Relaxed surfaces of TcFe8 (Fmmm)

Miller indices refer to the conventional cell with roughly a = 2.9 Å, b = 4.1 Å, c = 36.4 Å. A slab's termination, or an adsorbate's site, needn't be the most stable one. Unless it was free, the lattice is the bulk crystal's, which may come from another functional.

A (001) slab (16 Fe and 2 Tc atoms, net moment 0.1 μB), relaxed in r2SCAN with the first 12 atoms held:
18
Lattice="2.5168 0 0 -0.7842 2.3915 0 0 0 48.5771" pbc="T T F"
Fe 0 0 13.307
Fe 0.866 1.196 15.292
Fe 0 0 17.277
Fe 0.866 1.196 19.263
Fe 0 0 21.241
Fe 0.866 1.196 23.228
Tc 0 0 25.349
Fe 0.866 1.196 27.471
Fe 0 0 29.458
Fe 0.866 1.196 31.436
Fe 0 0 33.422
Fe 0.866 1.196 35.406
Tc 0.866 1.196 7.262
Fe 0 0 9.34
Fe 0.866 1.196 11.335
Fe 0 0 37.385
Fe 0.866 1.196 39.373
Fe 0 0 41.307

A (001) slab (16 Fe and 2 Tc atoms, net moment 0.4 μB), relaxed in r2SCAN with the first 12 atoms held:
18
Lattice="2.5168 0 0 -0.7842 2.3915 0 0 0 48.7206" pbc="T T F"
Fe 0.866 1.196 13.176
Fe 0 0 15.154
Fe 0.866 1.196 17.141
Tc 0 0 19.263
Fe 0.866 1.196 21.384
Fe 0 0 23.371
Fe 0.866 1.196 25.349
Fe 0 0 27.335
Fe 0.866 1.196 29.32
Fe 0 0 31.305
Fe 0.866 1.196 33.284
Fe 0 0 35.27
Fe 0 0 7.28
Fe 0.866 1.196 9.214
Fe 0 0 11.201
Tc 0.866 1.196 37.39
Fe 0 0 39.515
Fe 0.866 1.196 41.449

A (117) slab (80 Fe and 10 Tc atoms), relaxed in r2SCAN:
90
Lattice="2.5168 0 0 0.4558 39.9369 0 0 0 25.0427" pbc="T T F"
Fe 0.359 14.303 7.432
Fe 1.845 34.271 7.432
Fe 1.323 12.013 7.614
Fe 2.81 31.981 7.614
Fe 2.135 9.688 7.799
Fe 1.104 29.657 7.799
Fe 0.489 7.397 7.987
Fe 1.975 27.366 7.987
Tc 1.37 5.001 8.098
Tc 0.339 24.97 8.098
Fe 2.317 2.56 8.392
Fe 1.286 22.529 8.392
Fe 0.725 0.267 8.692
Fe 2.211 20.235 8.692
Fe 0.528 17.909 8.918
Fe 2.014 37.877 8.918
Fe 1.437 15.634 9.203
Fe 0.407 35.602 9.203
Fe 2.2 13.313 9.488
Fe 1.169 33.281 9.488
Fe 0.514 10.987 9.695
Fe 2.001 30.956 9.695
Fe 1.36 8.683 9.904
Fe 0.33 28.651 9.904
Fe 2.237 6.395 10.104
Fe 1.207 26.364 10.104
Tc 0.688 4.028 10.276
Tc 2.174 23.997 10.276
Fe 1.522 1.59 10.557
Fe 0.492 21.558 10.557
Fe 1.368 19.251 10.815
Fe 2.854 39.22 10.815
Fe 2.266 16.966 11.081
Fe 1.236 36.934 11.081
Fe 0.585 14.654 11.352
Fe 2.071 34.622 11.352
Fe 1.391 12.316 11.593
Fe 2.877 32.284 11.593
Fe 2.219 9.99 11.82
Fe 1.188 29.958 11.82
Fe 0.576 7.696 12.054
Fe 2.062 27.665 12.054
Fe 1.48 5.414 12.299
Fe 0.45 25.383 12.299
Tc 2.353 3.007 12.521
Tc 1.322 22.976 12.521
Fe 0.708 0.601 12.744
Fe 2.194 20.569 12.744
Fe 0.582 18.287 12.988
Fe 2.068 38.256 12.988
Fe 1.456 15.994 13.223
Fe 0.425 35.962 13.223
Fe 2.284 13.668 13.45
Fe 1.253 33.636 13.45
Fe 0.573 11.329 13.691
Fe 2.059 31.298 13.691
Fe 1.409 9.017 13.962
Fe 0.378 28.986 13.962
Fe 2.307 6.732 14.227
Fe 1.276 26.7 14.227
Fe 0.666 4.425 14.486
Fe 2.152 24.393 14.486
Tc 1.501 1.987 14.767
Tc 0.47 21.955 14.767
Fe 1.437 19.588 14.939
Fe 2.924 39.556 14.939
Fe 2.314 17.301 15.138
Fe 1.284 37.269 15.138
Fe 0.643 14.996 15.348
Fe 2.13 34.965 15.348
Fe 1.475 12.67 15.554
Fe 0.444 32.639 15.554
Fe 2.238 10.349 15.84
Fe 1.207 30.318 15.84
Fe 0.63 8.075 16.125
Fe 2.117 28.043 16.125
Fe 1.463 5.748 16.351
Fe 0.433 25.716 16.351
Fe 2.388 3.455 16.651
Fe 1.358 23.423 16.651
Tc 0.818 1.014 16.944
Tc 2.305 20.982 16.944
Fe 0.669 18.586 17.056
Fe 2.156 38.555 17.056
Fe 1.54 16.295 17.244
Fe 0.51 36.264 17.244
Fe 2.351 13.97 17.429
Fe 1.321 33.939 17.429
Fe 0.799 11.681 17.61
Fe 2.285 31.649 17.61

A (111) slab (80 Fe and 10 Tc atoms), relaxed in r2SCAN:
90
Lattice="2.5168 0 0 0.7842 36.3376 0 0 0 26.0925" pbc="T T F"
Fe 1.458 2.264 7.335
Fe 0.592 20.432 7.335
Fe 1.488 6.167 7.646
Fe 0.621 24.336 7.646
Fe 1.519 10.095 7.901
Fe 0.653 28.264 7.901
Fe 1.503 14.01 8.105
Fe 3.153 32.179 8.105
Tc 2.383 0.028 8.182
Tc 1.517 18.197 8.182
Fe 2.537 4.12 8.591
Fe 1.671 22.288 8.591
Fe 2.597 8.055 8.862
Fe 1.731 26.224 8.862
Fe 2.598 12.008 9.105
Fe 1.732 30.177 9.105
Fe 2.536 15.991 9.204
Fe 1.669 34.16 9.204
Fe 0.802 2.016 9.612
Fe 2.452 20.184 9.612
Fe 0.882 5.986 9.947
Fe 2.532 24.155 9.947
Fe 0.906 9.957 10.198
Fe 2.557 28.125 10.198
Fe 0.878 13.946 10.402
Fe 2.528 32.115 10.402
Tc 0.929 17.995 10.572
Tc 2.58 36.164 10.572
Fe 1.719 3.904 10.966
Fe 0.852 22.073 10.966
Fe 1.761 7.889 11.241
Fe 0.895 26.058 11.241
Fe 1.766 11.889 11.48
Fe 0.9 30.057 11.48
Fe 1.751 15.852 11.688
Fe 0.884 34.021 11.688
Fe 0.072 1.842 12.003
Fe 1.722 20.01 12.003
Fe 2.594 5.803 12.281
Fe 1.728 23.972 12.281
Fe 2.613 9.812 12.528
Fe 1.747 27.98 12.528
Fe 2.614 13.803 12.772
Fe 1.748 31.972 12.772
Tc 2.599 17.854 13.046
Tc 1.733 36.023 13.046
Fe 0.934 3.736 13.321
Fe 2.584 21.905 13.321
Fe 0.934 7.728 13.565
Fe 2.585 25.896 13.565
Fe 0.953 11.736 13.812
Fe 2.604 29.905 13.812
Fe 0.959 15.698 14.089
Fe 2.609 33.866 14.089
Fe 1.797 1.687 14.405
Fe 0.93 19.856 14.405
Fe 1.782 5.651 14.613
Fe 0.915 23.819 14.613
Fe 1.786 9.65 14.851
Fe 0.92 27.819 14.851
Fe 1.829 13.635 15.127
Fe 0.963 31.804 15.127
Tc 1.752 17.713 15.521
Tc 0.885 35.882 15.521
Fe 0.153 3.593 15.69
Fe 1.803 21.761 15.69
Fe 2.641 7.583 15.895
Fe 1.775 25.751 15.895
Fe 2.666 11.553 16.146
Fe 1.799 29.722 16.146
Fe 2.745 15.524 16.481
Fe 1.879 33.692 16.481
Fe 1.012 1.548 16.889
Fe 2.662 19.717 16.889
Fe 0.949 5.531 16.988
Fe 2.6 23.7 16.988
Fe 0.95 9.484 17.231
Fe 2.601 27.653 17.231
Fe 1.01 13.42 17.502
Fe 2.661 31.588 17.502
Tc 1.164 17.511 17.911
Tc 2.815 35.68 17.911
Fe 2.045 3.529 17.987
Fe 1.178 21.698 17.987
Fe 2.028 7.444 18.191
Fe 1.162 25.613 18.191
Fe 2.06 11.372 18.447
Fe 1.193 29.541 18.447
Fe 2.089 15.276 18.757
Fe 1.223 33.444 18.757

A (115) slab (80 Fe and 10 Tc atoms), relaxed in r2SCAN:
90
Lattice="2.5168 0 0 -1.1126 38.1797 0 0 0 25.4938" pbc="T T F"
Fe 1.358 5.377 7.377
Fe -0.457 24.467 7.377
Fe -0.225 13.645 7.626
Fe 0.478 32.735 7.626
Fe 2.345 3.136 7.768
Fe 0.531 22.226 7.768
Tc 0.726 0.755 8.121
Fe 0.782 11.417 8.087
Tc 1.428 19.845 8.121
Fe 1.484 30.507 8.087
Fe 1.602 9.107 8.515
Fe -0.212 28.197 8.515
Fe -0.157 17.427 8.632
Fe 0.545 36.517 8.632
Fe -0.026 6.873 9.027
Fe 0.676 25.963 9.027
Fe 0.822 15.213 9.213
Fe -0.993 34.303 9.213
Fe 0.746 4.608 9.542
Fe 1.448 23.698 9.542
Fe 1.615 12.938 9.794
Fe -0.199 32.028 9.794
Fe 1.61 2.345 9.974
Fe -0.204 21.435 9.974
Fe -0.054 10.649 10.264
Fe 0.648 29.739 10.264
Tc 0.063 0 10.38
Tc 0.765 19.09 10.38
Fe 0.814 8.39 10.759
Fe 1.516 27.48 10.759
Fe 1.614 16.723 10.942
Fe -0.201 35.812 10.942
Fe 1.653 6.125 11.276
Fe -0.161 25.215 11.276
Fe -0.035 14.48 11.5
Fe 0.667 33.57 11.5
Fe -0.029 3.854 11.767
Fe 0.673 22.944 11.767
Fe 0.807 12.202 12.007
Fe 1.509 31.292 12.007
Fe 0.849 1.6 12.251
Fe 1.552 20.689 12.251
Fe 1.65 9.926 12.5
Fe -0.165 29.016 12.5
Tc -0.082 18.341 12.747
Tc 0.62 37.431 12.747
Fe 0.001 7.666 12.994
Fe 0.703 26.756 12.994
Fe 0.801 15.992 13.243
Fe -1.014 35.082 13.243
Fe 0.844 5.389 13.487
Fe 1.546 24.479 13.487
Fe 1.68 13.738 13.727
Fe -0.135 32.827 13.727
Fe 1.685 3.111 13.994
Fe -0.129 22.201 13.994
Fe -0.003 11.467 14.218
Fe 0.699 30.557 14.218
Fe 0.037 0.869 14.552
Fe 0.739 19.959 14.552
Fe 0.837 9.202 14.735
Fe 1.539 28.292 14.735
Tc 1.588 17.592 15.114
Tc -0.227 36.682 15.114
Fe 1.704 6.942 15.23
Fe -0.11 26.032 15.23
Fe 0.04 15.247 15.52
Fe 0.742 34.337 15.52
Fe 0.035 4.654 15.7
Fe 0.737 23.744 15.7
Fe 0.905 12.984 15.952
Fe -0.91 32.073 15.952
Fe 0.828 2.379 16.281
Fe 1.53 21.469 16.281
Fe 1.676 10.718 16.467
Fe -0.138 29.808 16.467
Fe 1.807 0.165 16.862
Fe -0.007 19.255 16.862
Fe 0.048 8.485 16.978
Fe 0.75 27.575 16.978
Fe 0.869 6.174 17.406
Tc 0.924 16.837 17.373
Fe 1.571 25.264 17.406
Tc -0.89 35.927 17.373
Fe 1.822 14.456 17.725
Fe 0.007 33.545 17.725
Fe 1.875 3.946 17.868
Fe 0.06 23.036 17.868
Fe 0.293 12.215 18.117
Fe 0.995 31.305 18.117

A (113) slab (80 Fe and 10 Tc atoms), relaxed in r2SCAN:
90
Lattice="2.5168 0 0 -0.1642 36.9618 0 0 0 25.4192" pbc="T T F"
Fe 2.405 1.412 7.349
Fe 2.323 19.893 7.349
Fe 1.655 7.458 7.442
Fe 0.752 13.493 7.363
Fe 1.573 25.939 7.442
Fe 0.67 31.974 7.363
Tc 0.744 17.577 7.924
Tc 0.662 36.058 7.924
Fe 0.089 5.238 8.076
Fe 1.763 11.319 8.08
Fe 0.007 23.718 8.076
Fe 1.681 29.8 8.08
Fe 1.763 15.284 8.698
Fe 1.681 33.765 8.698
Fe 0.995 3.076 8.845
Fe 0.913 21.557 8.845
Fe 0.178 9.157 8.874
Fe 0.096 27.638 8.874
Fe 1.766 0.885 9.592
Fe 0.078 13.08 9.602
Fe 1.684 19.366 9.592
Fe -0.004 31.561 9.602
Fe 0.957 6.962 9.656
Fe 0.875 25.443 9.656
Tc 0.164 17.088 10.282
Tc 0.081 35.568 10.282
Fe 1.846 4.772 10.402
Fe 0.983 10.895 10.392
Fe 1.764 23.253 10.402
Fe 0.901 29.376 10.392
Fe 0.961 14.807 11.117
Fe 0.878 33.288 11.117
Fe 0.164 2.592 11.171
Fe 1.836 8.707 11.182
Fe 0.081 21.073 11.171
Fe 1.754 27.188 11.182
Fe 1.818 12.628 11.929
Fe 1.736 31.109 11.929
Fe 1.03 0.421 11.951
Fe 0.169 6.506 11.951
Fe 0.948 18.902 11.951
Fe 0.087 24.987 11.951
Fe 1.027 4.316 12.713
Fe 0.168 10.451 12.706
Tc 1.815 16.624 12.71
Fe 0.945 22.797 12.713
Fe 0.086 28.932 12.706
Tc 1.733 35.105 12.71
Fe 1.893 2.139 13.49
Fe 1.025 8.261 13.469
Fe 0.165 14.346 13.469
Fe 1.811 20.62 13.49
Fe 0.943 26.742 13.469
Fe 0.082 32.827 13.469
Fe 1.876 6.06 14.237
Fe 1.031 12.175 14.248
Fe 1.794 24.541 14.237
Fe 0.949 30.656 14.248
Fe 0.152 18.441 14.302
Fe 0.07 36.922 14.302
Fe 0.211 3.872 15.027
Fe 1.865 9.995 15.017
Fe 0.129 22.353 15.027
Fe 1.783 28.476 15.017
Tc 0.949 16.16 15.137
Tc 0.867 34.641 15.137
Fe 1.117 1.687 15.818
Fe 0.238 7.805 15.763
Fe 1.946 13.882 15.827
Fe 1.035 20.168 15.818
Fe 0.156 26.286 15.763
Fe 1.864 32.363 15.827
Fe 1.017 5.61 16.545
Fe 0.935 24.091 16.545
Fe 0.2 11.691 16.574
Fe 0.118 30.172 16.574
Fe 1.866 17.964 16.721
Fe 1.784 36.445 16.721
Fe 1.948 3.448 17.339
Fe 1.106 9.53 17.344
Fe 1.866 21.929 17.339
Fe 1.024 28.01 17.344
Tc 0.369 15.671 17.495
Tc 0.286 34.152 17.495
Fe 2.057 7.309 17.977
Fe 1.975 25.79 17.977
Fe 0.443 1.274 18.056
Fe 1.306 13.355 18.07
Fe 0.361 19.755 18.056
Fe 1.224 31.836 18.07

A (110) slab (80 Fe and 10 Tc atoms), relaxed in r2SCAN:
90
Lattice="2.5168 0 0 0 36.2588 0 0 0 25.202" pbc="T T F"
Tc 2.242 0 7.255
Fe 2.379 11.972 7.343
Fe 2.363 15.938 7.268
Fe 2.363 20.321 7.268
Fe 2.379 24.287 7.343
Fe 2.34 4.128 7.379
Fe 2.383 8.034 7.389
Fe 2.383 28.225 7.389
Fe 2.339 32.131 7.379
Tc 0.784 18.13 8.135
Fe 0.847 2.094 8.367
Fe 0.92 13.972 8.391
Fe 0.92 22.287 8.391
Fe 0.847 34.164 8.367
Fe 0.936 6.062 8.492
Fe 0.956 10.018 8.459
Fe 0.955 26.241 8.459
Fe 0.936 30.196 8.492
Fe 1.702 16.016 9.537
Fe 1.702 20.243 9.537
Tc 1.841 0 9.6
Fe 1.762 12.027 9.649
Fe 1.762 24.232 9.649
Fe 1.732 4.053 9.682
Fe 1.771 8.045 9.695
Fe 1.771 28.214 9.695
Fe 1.732 32.205 9.682
Tc 0.142 18.13 10.625
Fe 0.116 10.05 10.844
Fe 0.087 14.045 10.782
Fe 0.087 22.214 10.782
Fe 0.116 26.209 10.844
Fe 0.103 2.076 10.861
Fe 0.107 6.044 10.873
Fe 0.107 30.215 10.873
Fe 0.103 34.183 10.862
Fe 0.944 16.038 11.935
Fe 0.944 20.221 11.935
Fe 0.96 8.055 12.028
Fe 0.955 12.071 11.99
Fe 0.955 24.188 11.99
Fe 0.96 28.204 12.028
Tc 0.959 0 12.104
Fe 0.954 4.059 12.054
Fe 0.954 32.2 12.055
Fe 1.81 14.071 13.148
Tc 1.804 18.129 13.098
Fe 1.81 22.188 13.147
Fe 1.808 6.059 13.212
Fe 1.803 10.074 13.174
Fe 1.803 26.184 13.174
Fe 1.808 30.2 13.212
Fe 1.819 2.092 13.267
Fe 1.819 34.167 13.267
Fe 0.139 12.085 14.329
Fe 0.144 16.054 14.34
Fe 0.144 20.205 14.34
Fe 0.139 24.173 14.329
Fe 0.159 4.085 14.42
Fe 0.13 8.079 14.358
Fe 0.13 28.179 14.358
Fe 0.159 32.174 14.42
Tc 0.105 0 14.577
Fe 0.992 10.084 15.507
Fe 1.031 14.076 15.52
Fe 1.031 22.183 15.52
Fe 0.993 26.175 15.507
Fe 1.001 6.103 15.553
Tc 0.922 18.13 15.602
Fe 1.001 30.156 15.553
Fe 1.061 2.114 15.665
Fe 1.061 34.145 15.665
Fe 1.808 8.111 16.743
Fe 1.827 12.067 16.71
Fe 1.827 24.192 16.71
Fe 1.808 28.147 16.743
Fe 1.843 4.157 16.811
Fe 1.916 16.035 16.835
Fe 1.916 20.224 16.835
Fe 1.843 32.101 16.811
Tc 1.98 0 17.067
Fe 0.38 10.095 17.813
Fe 0.423 14.002 17.823
Fe 0.424 22.257 17.823
Fe 0.38 26.163 17.813
Fe 0.4 2.191 17.934
Fe 0.384 6.157 17.859
Tc 0.521 18.13 17.947
Fe 0.384 30.101 17.859
Fe 0.4 34.067 17.934

A (001) slab (16 Fe and 2 Tc atoms, net moment 0.3 μB), relaxed in RPBE with the first 14 atoms held:
18
Lattice="2.5299 0 0 -0.8019 2.3995 0 0 0 48.7997" pbc="T T F"
Fe 0 0 11.221
Fe 0.864 1.2 13.212
Fe 0 0 15.197
Fe 0.864 1.2 17.187
Fe 0 0 19.189
Fe 0.864 1.2 21.188
Tc 0 0 23.329
Fe 0.864 1.2 25.47
Fe 0 0 27.47
Fe 0.864 1.2 29.472
Fe 0 0 31.462
Fe 0.864 1.2 33.447
Fe 0 0 35.438
Fe 0.864 1.2 37.44
Fe 0 0 7.238
Fe 0.864 1.2 9.213
Fe 0 0 39.444
Tc 0.864 1.2 41.542

A (001) slab with C added as an adsorbate (1 C, 64 Fe and 8 Tc atoms, net moment 1.1 μB), relaxed in RPBE with the first 64 atoms held:
73
Lattice="5.0599 0 0 -1.6039 4.799 0 0 0 48.7997" pbc="T T F"
Tc 0.864 1.2 6.008
Tc 3.394 1.2 6.008
Tc 0.062 3.599 6.008
Tc 2.592 3.599 6.008
Fe 0 0 8.106
Fe 2.53 0 8.106
Fe -0.802 2.399 8.106
Fe 1.728 2.399 8.106
Fe 0.864 1.2 10.11
Fe 3.394 1.2 10.11
Fe 0.062 3.599 10.11
Fe 2.592 3.599 10.11
Fe 0 0 12.112
Fe 2.53 0 12.112
Fe -0.802 2.399 12.112
Fe 1.728 2.399 12.112
Fe 0.864 1.2 14.103
Fe 3.394 1.2 14.103
Fe 0.062 3.599 14.103
Fe 2.592 3.599 14.103
Fe 0 0 16.087
Fe 2.53 0 16.087
Fe -0.802 2.399 16.087
Fe 1.728 2.399 16.087
Fe 0.864 1.2 18.078
Fe 3.394 1.2 18.078
Fe 0.062 3.599 18.078
Fe 2.592 3.599 18.078
Fe 0 0 20.08
Fe 2.53 0 20.08
Fe -0.802 2.399 20.08
Fe 1.728 2.399 20.08
Fe 0.864 1.2 22.079
Fe 3.394 1.2 22.079
Fe 0.062 3.599 22.079
Fe 2.592 3.599 22.079
Tc 0 0 24.22
Tc 2.53 0 24.22
Tc -0.802 2.399 24.22
Tc 1.728 2.399 24.22
Fe 0.864 1.2 26.361
Fe 3.394 1.2 26.361
Fe 0.062 3.599 26.361
Fe 2.592 3.599 26.361
Fe 0 0 28.36
Fe 2.53 0 28.36
Fe -0.802 2.399 28.36
Fe 1.728 2.399 28.36
Fe 0.864 1.2 30.362
Fe 3.394 1.2 30.362
Fe 0.062 3.599 30.362
Fe 2.592 3.599 30.362
Fe 0 0 32.353
Fe 2.53 0 32.353
Fe -0.802 2.399 32.353
Fe 1.728 2.399 32.353
Fe 0.864 1.2 34.338
Fe 3.394 1.2 34.338
Fe 0.062 3.599 34.338
Fe 2.592 3.599 34.338
Fe 0 0 36.329
Fe 2.53 0 36.329
Fe -0.802 2.399 36.329
Fe 1.728 2.399 36.329
Fe 0.863 1.201 38.277
Fe 3.395 1.199 38.349
Fe 0.063 3.599 38.349
Fe 2.594 3.598 38.384
Fe 0.166 0.222 40.307
Fe 1.57 2.172 40.307
Fe 4.157 2.472 40.333
Fe 1.039 4.718 40.34
C 2.601 3.593 40.723

A (001) slab with O added as an adsorbate (64 Fe, 1 O and 8 Tc atoms, net moment 0.3 μB), relaxed in RPBE with the first 64 atoms held:
73
Lattice="5.0599 0 0 -1.6039 4.799 0 0 0 48.7997" pbc="T T F"
Tc 0.864 1.2 6.008
Tc 3.394 1.2 6.008
Tc 0.062 3.599 6.008
Tc 2.592 3.599 6.008
Fe 0 0 8.106
Fe 2.53 0 8.106
Fe -0.802 2.399 8.106
Fe 1.728 2.399 8.106
Fe 0.864 1.2 10.11
Fe 3.394 1.2 10.11
Fe 0.062 3.599 10.11
Fe 2.592 3.599 10.11
Fe 0 0 12.112
Fe 2.53 0 12.112
Fe -0.802 2.399 12.112
Fe 1.728 2.399 12.112
Fe 0.864 1.2 14.103
Fe 3.394 1.2 14.103
Fe 0.062 3.599 14.103
Fe 2.592 3.599 14.103
Fe 0 0 16.087
Fe 2.53 0 16.087
Fe -0.802 2.399 16.087
Fe 1.728 2.399 16.087
Fe 0.864 1.2 18.078
Fe 3.394 1.2 18.078
Fe 0.062 3.599 18.078
Fe 2.592 3.599 18.078
Fe 0 0 20.08
Fe 2.53 0 20.08
Fe -0.802 2.399 20.08
Fe 1.728 2.399 20.08
Fe 0.864 1.2 22.079
Fe 3.394 1.2 22.079
Fe 0.062 3.599 22.079
Fe 2.592 3.599 22.079
Tc 0 0 24.22
Tc 2.53 0 24.22
Tc -0.802 2.399 24.22
Tc 1.728 2.399 24.22
Fe 0.864 1.2 26.361
Fe 3.394 1.2 26.361
Fe 0.062 3.599 26.361
Fe 2.592 3.599 26.361
Fe 0 0 28.36
Fe 2.53 0 28.36
Fe -0.802 2.399 28.36
Fe 1.728 2.399 28.36
Fe 0.864 1.2 30.362
Fe 3.394 1.2 30.362
Fe 0.062 3.599 30.362
Fe 2.592 3.599 30.362
Fe 0 0 32.353
Fe 2.53 0 32.353
Fe -0.802 2.399 32.353
Fe 1.728 2.399 32.353
Fe 0.864 1.2 34.338
Fe 3.394 1.2 34.338
Fe 0.062 3.599 34.338
Fe 2.592 3.599 34.338
Fe 0 0 36.329
Fe 2.53 0 36.329
Fe -0.802 2.399 36.329
Fe 1.728 2.399 36.329
Fe 0.863 1.2 38.317
Fe 3.394 1.214 38.322
Fe 0.049 3.594 38.322
Fe 2.593 3.598 38.361
Fe 0.95 4.782 40.22
Fe 5.039 0.041 40.365
Fe 1.683 2.407 40.365
Fe 4.16 2.47 40.366
O 0.365 1.559 41.429

A (001) slab with O added as an adsorbate (64 Fe, 1 O and 8 Tc atoms, net moment 0.3 μB), relaxed in RPBE with the first 64 atoms held:
73
Lattice="5.0599 0 0 -1.6039 4.799 0 0 0 48.7997" pbc="T T F"
Tc 0.864 1.2 6.008
Tc 3.394 1.2 6.008
Tc 0.062 3.599 6.008
Tc 2.592 3.599 6.008
Fe 0 0 8.106
Fe 2.53 0 8.106
Fe -0.802 2.399 8.106
Fe 1.728 2.399 8.106
Fe 0.864 1.2 10.11
Fe 3.394 1.2 10.11
Fe 0.062 3.599 10.11
Fe 2.592 3.599 10.11
Fe 0 0 12.112
Fe 2.53 0 12.112
Fe -0.802 2.399 12.112
Fe 1.728 2.399 12.112
Fe 0.864 1.2 14.103
Fe 3.394 1.2 14.103
Fe 0.062 3.599 14.103
Fe 2.592 3.599 14.103
Fe 0 0 16.087
Fe 2.53 0 16.087
Fe -0.802 2.399 16.087
Fe 1.728 2.399 16.087
Fe 0.864 1.2 18.078
Fe 3.394 1.2 18.078
Fe 0.062 3.599 18.078
Fe 2.592 3.599 18.078
Fe 0 0 20.08
Fe 2.53 0 20.08
Fe -0.802 2.399 20.08
Fe 1.728 2.399 20.08
Fe 0.864 1.2 22.079
Fe 3.394 1.2 22.079
Fe 0.062 3.599 22.079
Fe 2.592 3.599 22.079
Tc 0 0 24.22
Tc 2.53 0 24.22
Tc -0.802 2.399 24.22
Tc 1.728 2.399 24.22
Fe 0.864 1.2 26.361
Fe 3.394 1.2 26.361
Fe 0.062 3.599 26.361
Fe 2.592 3.599 26.361
Fe 0 0 28.36
Fe 2.53 0 28.36
Fe -0.802 2.399 28.36
Fe 1.728 2.399 28.36
Fe 0.864 1.2 30.362
Fe 3.394 1.2 30.362
Fe 0.062 3.599 30.362
Fe 2.592 3.599 30.362
Fe 0 0 32.353
Fe 2.53 0 32.353
Fe -0.802 2.399 32.353
Fe 1.728 2.399 32.353
Fe 0.864 1.2 34.338
Fe 3.394 1.2 34.338
Fe 0.062 3.599 34.338
Fe 2.592 3.599 34.338
Fe 0 0 36.329
Fe 2.53 0 36.329
Fe -0.802 2.399 36.329
Fe 1.728 2.399 36.329
Fe 0.864 1.2 38.321
Fe 3.394 1.2 38.349
Fe 0.062 3.599 38.349
Fe 2.592 3.599 38.297
Fe 0.066 0.092 40.312
Fe 1.662 2.307 40.312
Fe 4.209 2.435 40.37
Fe 0.975 4.764 40.37
O 2.592 3.599 41.313

A (001) slab (64 Fe and 8 Tc atoms, net moment 0.9 μB), relaxed in RPBE with the first 64 atoms held:
72
Lattice="5.0599 0 0 -1.6039 4.799 0 0 0 48.7997" pbc="T T F"
Tc 0.864 1.2 6.008
Tc 3.394 1.2 6.008
Tc 0.062 3.599 6.008
Tc 2.592 3.599 6.008
Fe 0 0 8.106
Fe 2.53 0 8.106
Fe -0.802 2.399 8.106
Fe 1.728 2.399 8.106
Fe 0.864 1.2 10.11
Fe 3.394 1.2 10.11
Fe 0.062 3.599 10.11
Fe 2.592 3.599 10.11
Fe 0 0 12.112
Fe 2.53 0 12.112
Fe -0.802 2.399 12.112
Fe 1.728 2.399 12.112
Fe 0.864 1.2 14.103
Fe 3.394 1.2 14.103
Fe 0.062 3.599 14.103
Fe 2.592 3.599 14.103
Fe 0 0 16.087
Fe 2.53 0 16.087
Fe -0.802 2.399 16.087
Fe 1.728 2.399 16.087
Fe 0.864 1.2 18.078
Fe 3.394 1.2 18.078
Fe 0.062 3.599 18.078
Fe 2.592 3.599 18.078
Fe 0 0 20.08
Fe 2.53 0 20.08
Fe -0.802 2.399 20.08
Fe 1.728 2.399 20.08
Fe 0.864 1.2 22.079
Fe 3.394 1.2 22.079
Fe 0.062 3.599 22.079
Fe 2.592 3.599 22.079
Tc 0 0 24.22
Tc 2.53 0 24.22
Tc -0.802 2.399 24.22
Tc 1.728 2.399 24.22
Fe 0.864 1.2 26.361
Fe 3.394 1.2 26.361
Fe 0.062 3.599 26.361
Fe 2.592 3.599 26.361
Fe 0 0 28.36
Fe 2.53 0 28.36
Fe -0.802 2.399 28.36
Fe 1.728 2.399 28.36
Fe 0.864 1.2 30.362
Fe 3.394 1.2 30.362
Fe 0.062 3.599 30.362
Fe 2.592 3.599 30.362
Fe 0 0 32.353
Fe 2.53 0 32.353
Fe -0.802 2.399 32.353
Fe 1.728 2.399 32.353
Fe 0.864 1.2 34.338
Fe 3.394 1.2 34.338
Fe 0.062 3.599 34.338
Fe 2.592 3.599 34.338
Fe 0 0 36.329
Fe 2.53 0 36.329
Fe -0.802 2.399 36.329
Fe 1.728 2.399 36.329
Fe 0.861 1.202 38.332
Fe 3.391 1.203 38.332
Fe 0.058 3.601 38.332
Fe 2.588 3.602 38.334
Fe 2.525 0.003 40.3
Fe 5.054 0.005 40.308
Fe 1.721 2.404 40.308
Fe 4.249 2.406 40.307
